Relaxed structures from a DFT study of an adlayer of Cp on Si-terminated CoSi2(111)

They can include metastable forms and reference structures, such as a clean host or a free molecule. Learned potentials proposed many of the starting structures, and made any amorphous part.

A slab (C5Co36H5Si72), relaxed in rev-vdW-DF2 with the first 54 atoms held:
118
Lattice="11.3475 0 0 -5.6737 9.8272 0 0 0 30" pbc="T T F"
Si 0 2.184 6
Si 3.783 2.184 6
Si 7.565 2.184 6
Si -1.891 5.46 6
Si 1.891 5.46 6
Si 5.674 5.46 6
Si -3.782 8.735 6
Si 0 8.735 6
Si 3.783 8.735 6
Co 1.891 1.092 6.772
Co 5.674 1.092 6.772
Co 9.456 1.092 6.772
Co 0 4.368 6.772
Co 3.783 4.368 6.772
Co 7.565 4.368 6.772
Co -1.891 7.643 6.772
Co 1.891 7.643 6.772
Co 5.674 7.643 6.772
Si 0 0 7.544
Si 3.783 0 7.544
Si 7.565 0 7.544
Si -1.891 3.276 7.544
Si 1.891 3.276 7.544
Si 5.674 3.276 7.544
Si -3.783 6.552 7.544
Si 0 6.552 7.544
Si 3.783 6.552 7.544
Si 1.891 1.092 9.088
Si 5.674 1.092 9.088
Si 9.456 1.092 9.088
Si 0 4.368 9.088
Si 3.783 4.368 9.088
Si 7.565 4.368 9.088
Si -1.891 7.643 9.088
Si 1.891 7.643 9.088
Si 5.674 7.643 9.088
Co 0 0 9.861
Co 3.783 0 9.861
Co 7.565 0 9.861
Co -1.891 3.276 9.861
Co 1.891 3.276 9.861
Co 5.674 3.276 9.861
Co -3.783 6.552 9.861
Co 0 6.552 9.861
Co 3.783 6.552 9.861
Si 0 2.184 10.633
Si 3.783 2.184 10.633
Si 7.565 2.184 10.633
Si -1.891 5.46 10.633
Si 1.891 5.46 10.633
Si 5.674 5.46 10.633
Si -3.782 8.735 10.633
Si 0 8.735 10.633
Si 3.783 8.735 10.633
Si -1.863 3.252 12.179
Si 1.912 3.254 12.196
Si 5.715 3.255 12.191
Si -3.754 6.531 12.188
Si 0.031 6.534 12.188
Si 3.817 6.545 12.191
Si -5.652 9.814 12.179
Si -1.862 9.81 12.19
Si 1.925 9.811 12.192
Co 3.817 2.17 12.931
Co -1.866 5.444 12.941
Co 1.925 5.449 12.931
Co 5.7 5.441 12.93
Co -3.757 8.716 12.937
Co 0.027 8.72 12.94
Co 0.019 2.165 12.975
Co 7.595 2.164 12.956
Co 3.807 8.725 12.954
Si 1.913 1.078 13.678
Si 5.698 1.08 13.712
Si 9.476 1.077 13.734
Si 0.022 4.357 13.681
Si 3.804 4.355 13.702
Si 7.59 4.353 13.695
Si -1.871 7.63 13.7
Si 1.914 7.632 13.712
Si 5.694 7.633 13.694
Si 3.812 2.173 15.241
Si 5.692 5.444 15.238
Si 1.921 5.452 15.241
Si 0.002 8.71 15.238
Si -0.033 2.14 15.321
Si 7.598 2.176 15.28
Si -1.875 5.461 15.254
Si -3.752 8.71 15.251
Si 3.815 8.732 15.276
Co 1.919 1.079 15.955
Co 5.689 1.081 16.021
Co 0.024 4.366 15.958
Co 3.804 4.356 16.011
Co 7.581 4.359 15.988
Co -1.873 7.633 16.015
Co 1.91 7.629 16.023
Co 5.693 7.625 15.987
Co 9.415 1.046 16.117
Si 1.904 3.266 16.63
Si 1.844 9.782 16.642
Si 3.787 0 16.668
Si -1.87 3.326 16.738
Si 5.682 3.273 16.677
Si 0.016 6.533 16.669
Si 3.8 6.534 16.673
Si 7.57 6.537 16.668
Si -5.608 9.792 16.735
C 9.385 1.034 18.224
C 10.731 0.393 18.556
C 9.515 2.52 18.557
H 8.544 0.554 18.752
H 8.669 2.961 19.105
H 5.01 9.263 19.097
C 0.172 1.473 19.183
C -0.5 2.651 19.182
H 1.192 1.332 19.544
H -0.104 3.601 19.543

A slab (C5Co36H5Si72), relaxed in rev-vdW-DF2 with the first 54 atoms held:
118
Lattice="11.3475 0 0 -5.6737 9.8272 0 0 0 30" pbc="T T F"
Si 0 2.184 6
Si 3.783 2.184 6
Si 7.565 2.184 6
Si -1.891 5.46 6
Si 1.891 5.46 6
Si 5.674 5.46 6
Si -3.782 8.735 6
Si 0 8.735 6
Si 3.783 8.735 6
Co 1.891 1.092 6.772
Co 5.674 1.092 6.772
Co 9.456 1.092 6.772
Co 0 4.368 6.772
Co 3.783 4.368 6.772
Co 7.565 4.368 6.772
Co -1.891 7.643 6.772
Co 1.891 7.643 6.772
Co 5.674 7.643 6.772
Si 0 0 7.544
Si 3.783 0 7.544
Si 7.565 0 7.544
Si -1.891 3.276 7.544
Si 1.891 3.276 7.544
Si 5.674 3.276 7.544
Si -3.783 6.552 7.544
Si 0 6.552 7.544
Si 3.783 6.552 7.544
Si 1.891 1.092 9.088
Si 5.674 1.092 9.088
Si 9.456 1.092 9.088
Si 0 4.368 9.088
Si 3.783 4.368 9.088
Si 7.565 4.368 9.088
Si -1.891 7.643 9.088
Si 1.891 7.643 9.088
Si 5.674 7.643 9.088
Co 0 0 9.861
Co 3.783 0 9.861
Co 7.565 0 9.861
Co -1.891 3.276 9.861
Co 1.891 3.276 9.861
Co 5.674 3.276 9.861
Co -3.783 6.552 9.861
Co 0 6.552 9.861
Co 3.783 6.552 9.861
Si 0 2.184 10.633
Si 3.783 2.184 10.633
Si 7.565 2.184 10.633
Si -1.891 5.46 10.633
Si 1.891 5.46 10.633
Si 5.674 5.46 10.633
Si -3.782 8.735 10.633
Si 0 8.735 10.633
Si 3.783 8.735 10.633
Si -1.862 3.263 12.183
Si 1.916 3.286 12.196
Si 5.698 3.263 12.186
Si -3.754 6.543 12.184
Si 0.03 6.547 12.18
Si 3.802 6.539 12.189
Si -1.85 9.804 12.196
Si 1.912 9.812 12.19
Si 5.674 9.796 12.192
Co 0.025 2.16 12.922
Co 3.805 2.171 12.929
Co 7.591 2.178 12.928
Co -1.864 5.451 12.93
Co 5.701 5.451 12.924
Co -3.766 8.727 12.92
Co 1.912 5.481 12.993
Co 0.046 8.714 12.981
Co 3.772 8.708 12.968
Si 1.912 1.079 13.697
Si 5.694 1.084 13.701
Si 9.472 1.081 13.701
Si 0.014 4.354 13.67
Si 3.805 4.361 13.688
Si 7.583 4.362 13.69
Si -1.876 7.635 13.686
Si 5.687 7.633 13.703
Si 1.9 7.638 13.828
Si 0.017 2.155 15.227
Si 3.798 2.18 15.241
Si 7.584 2.202 15.223
Si -1.903 5.438 15.234
Si 5.717 5.441 15.224
Si -3.778 8.728 15.228
Si 1.884 5.487 15.328
Si 0.028 8.704 15.308
Si 3.778 8.714 15.28
Co 0.001 4.332 15.943
Co 1.903 1.08 16.006
Co 5.681 1.092 16
Co 9.484 1.076 16.008
Co 3.799 4.375 15.979
Co 7.577 4.358 16.009
Co -1.896 7.632 15.968
Co 5.68 7.635 16.006
Co 1.894 7.655 16.329
Si 7.58 0.122 16.624
Si 1.904 3.26 16.634
Si 3.853 6.523 16.649
Si 5.675 3.276 16.68
Si 9.464 3.259 16.665
Si -0.107 6.479 16.731
Si 7.565 6.55 16.676
Si -5.65 9.816 16.689
Si -1.894 9.819 16.658
C 1.177 7.736 18.328
C 2.531 7.254 18.521
H 0.872 8.756 18.575
C 0.243 6.609 18.668
H 3.34 7.946 18.775
C 2.422 5.911 19.099
C 1.112 5.542 19.173
H -0.692 6.837 19.191
H 3.275 5.289 19.37
H 0.742 4.574 19.51

A slab (C5Co36H5Si72), relaxed in rev-vdW-DF2 with the first 54 atoms held:
118
Lattice="11.3475 0 0 -5.6737 9.8272 0 0 0 30" pbc="T T F"
Si 0 2.184 6
Si 3.783 2.184 6
Si 7.565 2.184 6
Si -1.891 5.46 6
Si 1.891 5.46 6
Si 5.674 5.46 6
Si -3.782 8.735 6
Si 0 8.735 6
Si 3.783 8.735 6
Co 1.891 1.092 6.772
Co 5.674 1.092 6.772
Co 9.456 1.092 6.772
Co 0 4.368 6.772
Co 3.783 4.368 6.772
Co 7.565 4.368 6.772
Co -1.891 7.643 6.772
Co 1.891 7.643 6.772
Co 5.674 7.643 6.772
Si 0 0 7.544
Si 3.783 0 7.544
Si 7.565 0 7.544
Si -1.891 3.276 7.544
Si 1.891 3.276 7.544
Si 5.674 3.276 7.544
Si -3.783 6.552 7.544
Si 0 6.552 7.544
Si 3.783 6.552 7.544
Si 1.891 1.092 9.088
Si 5.674 1.092 9.088
Si 9.456 1.092 9.088
Si 0 4.368 9.088
Si 3.783 4.368 9.088
Si 7.565 4.368 9.088
Si -1.891 7.643 9.088
Si 1.891 7.643 9.088
Si 5.674 7.643 9.088
Co 0 0 9.861
Co 3.783 0 9.861
Co 7.565 0 9.861
Co -1.891 3.276 9.861
Co 1.891 3.276 9.861
Co 5.674 3.276 9.861
Co -3.783 6.552 9.861
Co 0 6.552 9.861
Co 3.783 6.552 9.861
Si 0 2.184 10.633
Si 3.783 2.184 10.633
Si 7.565 2.184 10.633
Si -1.891 5.46 10.633
Si 1.891 5.46 10.633
Si 5.674 5.46 10.633
Si -3.782 8.735 10.633
Si 0 8.735 10.633
Si 3.783 8.735 10.633
Si 1.934 3.25 12.196
Si 9.461 3.247 12.196
Si 5.694 3.25 12.18
Si -3.755 6.53 12.183
Si 3.806 6.529 12.184
Si 0.028 6.564 12.192
Si -5.649 9.811 12.186
Si -1.866 9.814 12.19
Si 1.912 9.815 12.189
Co 0.024 2.169 12.929
Co -1.856 5.448 12.923
Co 1.909 5.447 12.92
Co 5.696 5.438 12.931
Co -3.762 8.714 12.928
Co 3.805 8.714 12.923
Co 3.825 2.152 12.981
Co 7.559 2.153 12.993
Co 0.02 8.755 12.967
Si 1.91 1.076 13.701
Si 9.475 1.073 13.687
Si 0.023 4.354 13.697
Si 3.799 4.356 13.688
Si 7.585 4.36 13.671
Si -1.872 7.633 13.701
Si 1.908 7.635 13.702
Si 5.689 7.628 13.69
Si 5.685 1.083 13.827
Si 0.014 2.169 15.24
Si -1.855 5.456 15.227
Si 1.904 5.454 15.229
Si 5.69 5.476 15.235
Si -3.786 8.706 15.223
Si 3.824 8.703 15.223
Si 3.827 2.171 15.309
Si 7.54 2.173 15.326
Si 0.019 8.744 15.278
Co 7.6 4.381 15.944
Co 1.897 1.082 16
Co 9.461 1.07 15.977
Co 0.019 4.36 16.006
Co 3.795 4.372 15.971
Co -1.861 7.623 16.008
Co 1.906 7.637 16.004
Co 5.692 7.634 16.008
Co 5.668 1.077 16.325
Si -1.868 3.268 16.633
Si -1.987 9.749 16.623
Si 1.954 9.776 16.646
Si 1.9 3.278 16.659
Si 5.689 3.397 16.734
Si -3.761 6.549 16.665
Si 0.025 6.533 16.688
Si 3.787 6.548 16.676
Si -5.67 9.823 16.68
C 5.25 1.644 18.324
C 6.348 0.71 18.508
H 4.218 1.393 18.582
C 5.76 3.014 18.669
H 0.477 9.492 18.765
C 7.457 1.475 19.088
C 7.12 2.793 19.168
H 5.098 3.706 19.201
H 8.422 1.047 19.355
H 7.774 3.596 19.507

A slab (C5Co36H5Si72), relaxed in rev-vdW-DF2 with the first 54 atoms held:
118
Lattice="11.3475 0 0 -5.6737 9.8272 0 0 0 30" pbc="T T F"
Si 0 2.184 6
Si 3.783 2.184 6
Si 7.565 2.184 6
Si -1.891 5.46 6
Si 1.891 5.46 6
Si 5.674 5.46 6
Si -3.782 8.735 6
Si 0 8.735 6
Si 3.783 8.735 6
Co 1.891 1.092 6.772
Co 5.674 1.092 6.772
Co 9.456 1.092 6.772
Co 0 4.368 6.772
Co 3.783 4.368 6.772
Co 7.565 4.368 6.772
Co -1.891 7.643 6.772
Co 1.891 7.643 6.772
Co 5.674 7.643 6.772
Si 0 0 7.544
Si 3.783 0 7.544
Si 7.565 0 7.544
Si -1.891 3.276 7.544
Si 1.891 3.276 7.544
Si 5.674 3.276 7.544
Si -3.783 6.552 7.544
Si 0 6.552 7.544
Si 3.783 6.552 7.544
Si 1.891 1.092 9.088
Si 5.674 1.092 9.088
Si 9.456 1.092 9.088
Si 0 4.368 9.088
Si 3.783 4.368 9.088
Si 7.565 4.368 9.088
Si -1.891 7.643 9.088
Si 1.891 7.643 9.088
Si 5.674 7.643 9.088
Co 0 0 9.861
Co 3.783 0 9.861
Co 7.565 0 9.861
Co -1.891 3.276 9.861
Co 1.891 3.276 9.861
Co 5.674 3.276 9.861
Co -3.783 6.552 9.861
Co 0 6.552 9.861
Co 3.783 6.552 9.861
Si 0 2.184 10.633
Si 3.783 2.184 10.633
Si 7.565 2.184 10.633
Si -1.891 5.46 10.633
Si 1.891 5.46 10.633
Si 5.674 5.46 10.633
Si -3.782 8.735 10.633
Si 0 8.735 10.633
Si 3.783 8.735 10.633
Si -1.856 3.261 12.193
Si 1.924 3.26 12.192
Si 5.706 3.26 12.177
Si -3.75 6.531 12.195
Si 0.035 6.527 12.188
Si 3.82 6.532 12.194
Si -5.64 9.807 12.195
Si -1.86 9.805 12.191
Si 1.926 9.806 12.192
Co 0.031 2.168 12.94
Co 3.807 2.167 12.943
Co 7.601 2.17 12.944
Co -1.857 5.448 12.935
Co 1.92 5.447 12.933
Co -3.755 8.716 12.947
Co 0.03 8.703 12.926
Co 3.814 8.716 12.946
Co 5.705 5.443 12.954
Si 1.916 1.078 13.709
Si 5.699 1.075 13.652
Si 9.482 1.079 13.706
Si 0.027 4.356 13.708
Si 3.807 4.353 13.693
Si 7.592 4.354 13.694
Si -1.867 7.631 13.717
Si 1.917 7.63 13.715
Si 5.698 7.628 13.72
Si -1.859 5.456 15.247
Si 1.913 5.456 15.247
Si 0.027 8.701 15.238
Si 0.028 2.172 15.255
Si 3.814 2.176 15.278
Si 7.586 2.176 15.28
Si 5.7 5.43 15.291
Si -3.755 8.717 15.266
Si 3.808 8.718 15.266
Co 5.698 1.056 15.905
Co 1.913 1.076 16.011
Co 9.485 1.077 16.006
Co 0.026 4.365 16.01
Co 3.799 4.358 15.977
Co 7.598 4.36 15.978
Co -1.863 7.633 16.029
Co 1.912 7.633 16.027
Co 5.698 7.628 16.026
Si 3.819 0.005 16.672
Si 7.567 0.007 16.675
Si -1.865 3.272 16.656
Si 1.906 3.271 16.662
Si -3.756 6.535 16.681
Si 0.02 6.545 16.708
Si 3.794 6.534 16.682
Si -5.655 9.822 16.686
Si 5.692 3.225 16.782
C 5.693 3.166 18.767
H 5.648 4.237 19.024
H 3.509 2.589 19.077
H 7.914 2.775 19.09
C 4.556 2.321 19.204
C 6.893 2.418 19.21
C 5.049 1.17 19.754
C 6.496 1.229 19.755
H 4.455 0.341 20.137
H 7.155 0.453 20.143

A slab (C5Co36H5Si72), relaxed in rev-vdW-DF2 with the first 54 atoms held:
118
Lattice="11.3475 0 0 -5.6737 9.8272 0 0 0 30" pbc="T T F"
Si 0 2.184 6
Si 3.783 2.184 6
Si 7.565 2.184 6
Si -1.891 5.46 6
Si 1.891 5.46 6
Si 5.674 5.46 6
Si -3.782 8.735 6
Si 0 8.735 6
Si 3.783 8.735 6
Co 1.891 1.092 6.772
Co 5.674 1.092 6.772
Co 9.456 1.092 6.772
Co 0 4.368 6.772
Co 3.783 4.368 6.772
Co 7.565 4.368 6.772
Co -1.891 7.643 6.772
Co 1.891 7.643 6.772
Co 5.674 7.643 6.772
Si 0 0 7.544
Si 3.783 0 7.544
Si 7.565 0 7.544
Si -1.891 3.276 7.544
Si 1.891 3.276 7.544
Si 5.674 3.276 7.544
Si -3.783 6.552 7.544
Si 0 6.552 7.544
Si 3.783 6.552 7.544
Si 1.891 1.092 9.088
Si 5.674 1.092 9.088
Si 9.456 1.092 9.088
Si 0 4.368 9.088
Si 3.783 4.368 9.088
Si 7.565 4.368 9.088
Si -1.891 7.643 9.088
Si 1.891 7.643 9.088
Si 5.674 7.643 9.088
Co 0 0 9.861
Co 3.783 0 9.861
Co 7.565 0 9.861
Co -1.891 3.276 9.861
Co 1.891 3.276 9.861
Co 5.674 3.276 9.861
Co -3.783 6.552 9.861
Co 0 6.552 9.861
Co 3.783 6.552 9.861
Si 0 2.184 10.633
Si 3.783 2.184 10.633
Si 7.565 2.184 10.633
Si -1.891 5.46 10.633
Si 1.891 5.46 10.633
Si 5.674 5.46 10.633
Si -3.782 8.735 10.633
Si 0 8.735 10.633
Si 3.783 8.735 10.633
Si 5.674 3.25 12.192
Si -1.847 3.253 12.196
Si 1.914 3.257 12.189
Si 0.026 6.536 12.185
Si 3.814 6.537 12.183
Si -3.758 6.561 12.195
Si -5.64 9.819 12.179
Si -1.868 9.813 12.189
Si 1.922 9.816 12.182
Co 7.582 2.176 12.923
Co -1.869 5.448 12.929
Co 1.92 5.449 12.926
Co 5.699 5.44 12.92
Co 0.031 8.723 12.926
Co 3.813 8.722 12.931
Co 0.048 2.158 12.995
Co 3.777 2.154 12.967
Co -3.757 8.754 12.98
Si 5.69 1.081 13.7
Si 9.47 1.078 13.671
Si 0.023 4.363 13.691
Si 3.8 4.356 13.704
Si 7.583 4.362 13.696
Si -1.87 7.636 13.7
Si 1.913 7.633 13.692
Si 5.695 7.631 13.69
Si 1.908 1.078 13.827
Si 7.563 2.191 15.228
Si 5.687 5.447 15.227
Si -1.873 5.455 15.241
Si 1.913 5.488 15.227
Si 0.04 8.721 15.221
Si 3.774 8.718 15.235
Si 0.036 2.146 15.327
Si 3.777 2.173 15.28
Si -3.781 8.755 15.307
Co 9.441 1.096 15.944
Co 5.688 1.107 16.005
Co 0.028 4.364 15.981
Co 3.793 4.364 16.006
Co 7.574 4.366 16.004
Co -1.875 7.633 15.996
Co 1.903 7.645 16.009
Co 5.676 7.629 15.974
Co 1.917 1.075 16.32
Si -1.888 3.287 16.637
Si 1.914 3.341 16.646
Si -1.768 9.768 16.62
Si 7.564 0.005 16.665
Si 5.686 3.293 16.687
Si 0.01 6.547 16.68
Si 3.792 6.544 16.676
Si 7.566 6.544 16.657
Si 5.572 9.763 16.73
C 1.631 0.428 18.322
C 1.897 1.843 18.508
H -3.312 9.481 18.573
C 0.19 0.189 18.669
H 2.904 2.191 18.762
C 0.685 2.426 19.091
C -0.293 1.479 19.171
H 5.591 9.097 19.197
H 0.578 3.475 19.361
H 10.034 1.648 19.513

A slab (C10Co36H10Si72), relaxed in rev-vdW-DF2 with the first 54 atoms held:
128
Lattice="11.3475 0 0 -5.6737 9.8272 0 0 0 30" pbc="T T F"
Si 0 2.184 6
Si 3.783 2.184 6
Si 7.565 2.184 6
Si -1.891 5.46 6
Si 1.891 5.46 6
Si 5.674 5.46 6
Si -3.782 8.735 6
Si 0 8.735 6
Si 3.783 8.735 6
Co 1.891 1.092 6.772
Co 5.674 1.092 6.772
Co 9.456 1.092 6.772
Co 0 4.368 6.772
Co 3.783 4.368 6.772
Co 7.565 4.368 6.772
Co -1.891 7.643 6.772
Co 1.891 7.643 6.772
Co 5.674 7.643 6.772
Si 0 0 7.544
Si 3.783 0 7.544
Si 7.565 0 7.544
Si -1.891 3.276 7.544
Si 1.891 3.276 7.544
Si 5.674 3.276 7.544
Si -3.783 6.552 7.544
Si 0 6.552 7.544
Si 3.783 6.552 7.544
Si 1.891 1.092 9.088
Si 5.674 1.092 9.088
Si 9.456 1.092 9.088
Si 0 4.368 9.088
Si 3.783 4.368 9.088
Si 7.565 4.368 9.088
Si -1.891 7.643 9.088
Si 1.891 7.643 9.088
Si 5.674 7.643 9.088
Co 0 0 9.861
Co 3.783 0 9.861
Co 7.565 0 9.861
Co -1.891 3.276 9.861
Co 1.891 3.276 9.861
Co 5.674 3.276 9.861
Co -3.783 6.552 9.861
Co 0 6.552 9.861
Co 3.783 6.552 9.861
Si 0 2.184 10.633
Si 3.783 2.184 10.633
Si 7.565 2.184 10.633
Si -1.891 5.46 10.633
Si 1.891 5.46 10.633
Si 5.674 5.46 10.633
Si -3.782 8.735 10.633
Si 0 8.735 10.633
Si 3.783 8.735 10.633
Si -1.87 3.265 12.176
Si 1.925 3.272 12.19
Si 5.706 3.261 12.186
Si -3.757 6.529 12.177
Si 0.026 6.535 12.197
Si 3.813 6.537 12.177
Si -5.656 9.805 12.191
Si -1.848 9.809 12.188
Si 1.922 9.816 12.178
Co 0.032 2.172 12.926
Co 3.808 2.168 12.929
Co 1.924 5.454 12.949
Co -3.751 8.726 12.929
Co 7.588 2.175 12.956
Co -1.871 5.446 12.972
Co 5.699 5.442 12.956
Co 0.037 8.724 12.953
Co 3.799 8.716 12.97
Si 1.911 1.083 13.691
Si 5.698 1.084 13.698
Si 9.476 1.086 13.659
Si 0.022 4.357 13.675
Si 3.806 4.361 13.695
Si 7.579 4.354 13.724
Si -1.87 7.636 13.676
Si 1.91 7.632 13.725
Si 5.699 7.631 13.657
Si 0.036 2.169 15.236
Si 3.783 2.163 15.222
Si -3.762 8.744 15.238
Si 7.588 2.197 15.283
Si -1.952 5.402 15.301
Si 5.712 5.442 15.283
Si 1.932 5.464 15.269
Si 0.042 8.741 15.272
Si 3.739 8.692 15.317
Co 9.48 1.09 15.922
Co 5.696 7.64 15.92
Co 1.91 1.086 16.013
Co 5.683 1.087 15.996
Co 0.022 4.355 15.957
Co 3.795 4.351 15.992
Co -1.878 7.644 15.958
Co 7.525 4.328 16.108
Co 1.85 7.604 16.119
Si 5.621 3.234 16.638
Si -0.056 6.507 16.558
Si 5.673 9.817 16.602
Si -1.831 3.238 16.73
Si 1.897 3.273 16.652
Si 3.845 6.522 16.748
Si -3.778 6.606 16.724
Si -1.882 9.817 16.651
Si 7.585 0.053 16.75
C 7.476 4.303 18.202
C 1.883 7.637 18.218
C 8.825 3.666 18.546
C 7.592 5.793 18.539
C 3.23 6.986 18.565
C 2.007 9.127 18.57
H 6.638 3.82 18.735
H 1.036 7.153 18.73
H 8.771 2.719 19.106
H 3.166 6.05 19.141
H 6.742 6.218 19.096
H 1.17 9.546 19.15
C -1.749 4.754 19.184
C -2.429 5.926 19.181
C 4.019 8.076 19.186
C 3.348 9.251 19.188
H -2.042 6.878 19.549
H 9.425 0.368 19.557
H -0.731 4.62 19.556
H 5.038 7.943 19.553

A slab (C10Co36H10Si72), relaxed in rev-vdW-DF2 with the first 54 atoms held:
128
Lattice="11.3475 0 0 -5.6737 9.8272 0 0 0 30" pbc="T T F"
Si 0 2.184 6
Si 3.783 2.184 6
Si 7.565 2.184 6
Si -1.891 5.46 6
Si 1.891 5.46 6
Si 5.674 5.46 6
Si -3.782 8.735 6
Si 0 8.735 6
Si 3.783 8.735 6
Co 1.891 1.092 6.772
Co 5.674 1.092 6.772
Co 9.456 1.092 6.772
Co 0 4.368 6.772
Co 3.783 4.368 6.772
Co 7.565 4.368 6.772
Co -1.891 7.643 6.772
Co 1.891 7.643 6.772
Co 5.674 7.643 6.772
Si 0 0 7.544
Si 3.783 0 7.544
Si 7.565 0 7.544
Si -1.891 3.276 7.544
Si 1.891 3.276 7.544
Si 5.674 3.276 7.544
Si -3.783 6.552 7.544
Si 0 6.552 7.544
Si 3.783 6.552 7.544
Si 1.891 1.092 9.088
Si 5.674 1.092 9.088
Si 9.456 1.092 9.088
Si 0 4.368 9.088
Si 3.783 4.368 9.088
Si 7.565 4.368 9.088
Si -1.891 7.643 9.088
Si 1.891 7.643 9.088
Si 5.674 7.643 9.088
Co 0 0 9.861
Co 3.783 0 9.861
Co 7.565 0 9.861
Co -1.891 3.276 9.861
Co 1.891 3.276 9.861
Co 5.674 3.276 9.861
Co -3.783 6.552 9.861
Co 0 6.552 9.861
Co 3.783 6.552 9.861
Si 0 2.184 10.633
Si 3.783 2.184 10.633
Si 7.565 2.184 10.633
Si -1.891 5.46 10.633
Si 1.891 5.46 10.633
Si 5.674 5.46 10.633
Si -3.782 8.735 10.633
Si 0 8.735 10.633
Si 3.783 8.735 10.633
Si 7.577 0.008 12.183
Si -1.882 3.267 12.168
Si 1.908 3.305 12.182
Si 5.693 3.265 12.181
Si -3.768 6.541 12.181
Si -0.004 6.538 12.192
Si 3.818 6.539 12.187
Si -1.857 9.814 12.188
Si 5.663 9.806 12.186
Co 0.021 2.182 12.912
Co 3.787 2.184 12.913
Co -3.77 8.734 12.914
Co 7.577 2.202 12.983
Co -1.906 5.434 12.974
Co 5.709 5.436 12.953
Co 1.912 5.499 12.955
Co 0.036 8.714 12.971
Co 3.764 8.707 12.974
Si 9.471 1.091 13.647
Si 1.903 1.087 13.681
Si 5.68 1.092 13.682
Si 0.014 4.364 13.658
Si 3.793 4.369 13.695
Si -1.886 7.637 13.68
Si 5.686 7.637 13.682
Si 7.569 4.362 13.786
Si 1.895 7.652 13.816
Si 0.045 2.18 15.207
Si 3.763 2.181 15.201
Si -3.784 8.769 15.207
Si 7.584 2.25 15.306
Si -1.936 5.407 15.286
Si 5.726 5.437 15.251
Si 1.917 5.494 15.257
Si 0.035 8.739 15.294
Si 3.749 8.736 15.305
Co 9.489 1.112 15.901
Co 0.043 4.369 15.931
Co 1.901 1.101 16.006
Co 5.672 1.101 15.958
Co 3.787 4.391 16.002
Co -1.904 7.646 15.965
Co 5.672 7.638 15.969
Co 7.555 4.367 16.317
Co 1.877 7.647 16.328
Si 0.008 0.003 16.629
Si 5.565 3.22 16.615
Si -0.095 6.492 16.557
Si 3.84 6.53 16.645
Si -3.795 6.635 16.637
Si 3.784 0.009 16.652
Si 7.579 0.134 16.726
Si -1.763 3.222 16.728
Si 1.908 3.28 16.666
C 7.775 3.731 18.298
C 1.417 8.222 18.304
C 7.551 5.16 18.473
C 2.494 7.267 18.502
H 0.373 7.991 18.534
H 7.017 2.999 18.596
C 9.211 3.451 18.654
H 6.552 5.523 18.739
H 2.283 6.219 18.739
C 1.944 9.585 18.665
C -2.576 5.699 19.09
C 3.601 8.008 19.116
H 6.951 0.446 19.198
H 9.447 2.529 19.197
C -1.631 4.724 19.184
C 3.287 9.331 19.199
H -2.442 6.746 19.362
H 4.555 7.565 19.398
H -0.61 4.861 19.54
H 9.632 0.283 19.559

A slab (C10Co36H10Si72), relaxed in rev-vdW-DF2 with the first 54 atoms held:
128
Lattice="11.3475 0 0 -5.6737 9.8272 0 0 0 30" pbc="T T F"
Si 0 2.184 6
Si 3.783 2.184 6
Si 7.565 2.184 6
Si -1.891 5.46 6
Si 1.891 5.46 6
Si 5.674 5.46 6
Si -3.782 8.735 6
Si 0 8.735 6
Si 3.783 8.735 6
Co 1.891 1.092 6.772
Co 5.674 1.092 6.772
Co 9.456 1.092 6.772
Co 0 4.368 6.772
Co 3.783 4.368 6.772
Co 7.565 4.368 6.772
Co -1.891 7.643 6.772
Co 1.891 7.643 6.772
Co 5.674 7.643 6.772
Si 0 0 7.544
Si 3.783 0 7.544
Si 7.565 0 7.544
Si -1.891 3.276 7.544
Si 1.891 3.276 7.544
Si 5.674 3.276 7.544
Si -3.783 6.552 7.544
Si 0 6.552 7.544
Si 3.783 6.552 7.544
Si 1.891 1.092 9.088
Si 5.674 1.092 9.088
Si 9.456 1.092 9.088
Si 0 4.368 9.088
Si 3.783 4.368 9.088
Si 7.565 4.368 9.088
Si -1.891 7.643 9.088
Si 1.891 7.643 9.088
Si 5.674 7.643 9.088
Co 0 0 9.861
Co 3.783 0 9.861
Co 7.565 0 9.861
Co -1.891 3.276 9.861
Co 1.891 3.276 9.861
Co 5.674 3.276 9.861
Co -3.783 6.552 9.861
Co 0 6.552 9.861
Co 3.783 6.552 9.861
Si 0 2.184 10.633
Si 3.783 2.184 10.633
Si 7.565 2.184 10.633
Si -1.891 5.46 10.633
Si 1.891 5.46 10.633
Si 5.674 5.46 10.633
Si -3.782 8.735 10.633
Si 0 8.735 10.633
Si 3.783 8.735 10.633
Si -1.861 3.253 12.175
Si 1.91 3.257 12.185
Si 5.697 3.256 12.178
Si -3.761 6.526 12.187
Si 0.039 6.525 12.189
Si 3.809 6.535 12.189
Si -5.653 9.816 12.178
Si -1.865 9.818 12.196
Si 1.92 9.809 12.189
Co 7.589 2.165 12.948
Co -1.861 5.446 12.934
Co 5.691 5.442 12.939
Co -3.76 8.712 12.931
Co 0.028 8.71 12.929
Co 3.801 8.716 12.947
Co 0.017 2.166 12.983
Co 3.804 2.175 12.966
Co 1.923 5.447 12.953
Si 1.906 1.077 13.681
Si 5.692 1.081 13.678
Si 9.471 1.077 13.72
Si 0.022 4.352 13.687
Si 3.801 4.357 13.717
Si 7.587 4.354 13.656
Si -1.874 7.634 13.698
Si 1.91 7.629 13.721
Si 5.691 7.633 13.69
Si 5.695 5.441 15.247
Si -1.856 5.469 15.243
Si -3.753 8.717 15.245
Si 0.001 8.712 15.224
Si 3.812 8.753 15.245
Si -0.052 2.135 15.33
Si 3.79 2.234 15.311
Si 7.6 2.181 15.264
Si 1.912 5.44 15.271
Co 7.599 4.377 15.926
Co 1.897 1.077 15.957
Co 5.684 1.08 15.957
Co 0.024 4.359 15.969
Co -1.869 7.638 16.02
Co 1.906 7.642 16.039
Co 5.689 7.634 15.987
Co 9.4 1.045 16.086
Co 3.807 4.429 16.082
Si 3.785 0.012 16.636
Si -3.772 6.549 16.638
Si 3.801 6.599 16.629
Si 1.831 9.804 16.64
Si -1.88 3.327 16.718
Si 5.741 3.257 16.697
Si 0.011 6.533 16.669
Si -5.624 9.798 16.748
Si 1.861 3.229 16.758
C 9.159 0.998 18.16
C 3.879 4.609 18.166
C 10.486 0.333 18.518
C 9.307 2.482 18.515
C 2.679 3.721 18.521
C 5.139 3.801 18.506
H 8.317 0.535 18.713
H 3.851 5.565 18.725
H 8.429 2.941 18.995
H 5.953 4.367 18.983
H 4.726 9.162 18.972
H 1.872 4.242 19.059
C 3.281 2.558 19.211
C 4.634 2.611 19.218
C -0.131 1.359 19.285
C -0.774 2.552 19.275
H 2.703 1.726 19.607
H 5.286 1.831 19.614
H -0.399 3.476 19.72
H 0.833 1.165 19.751
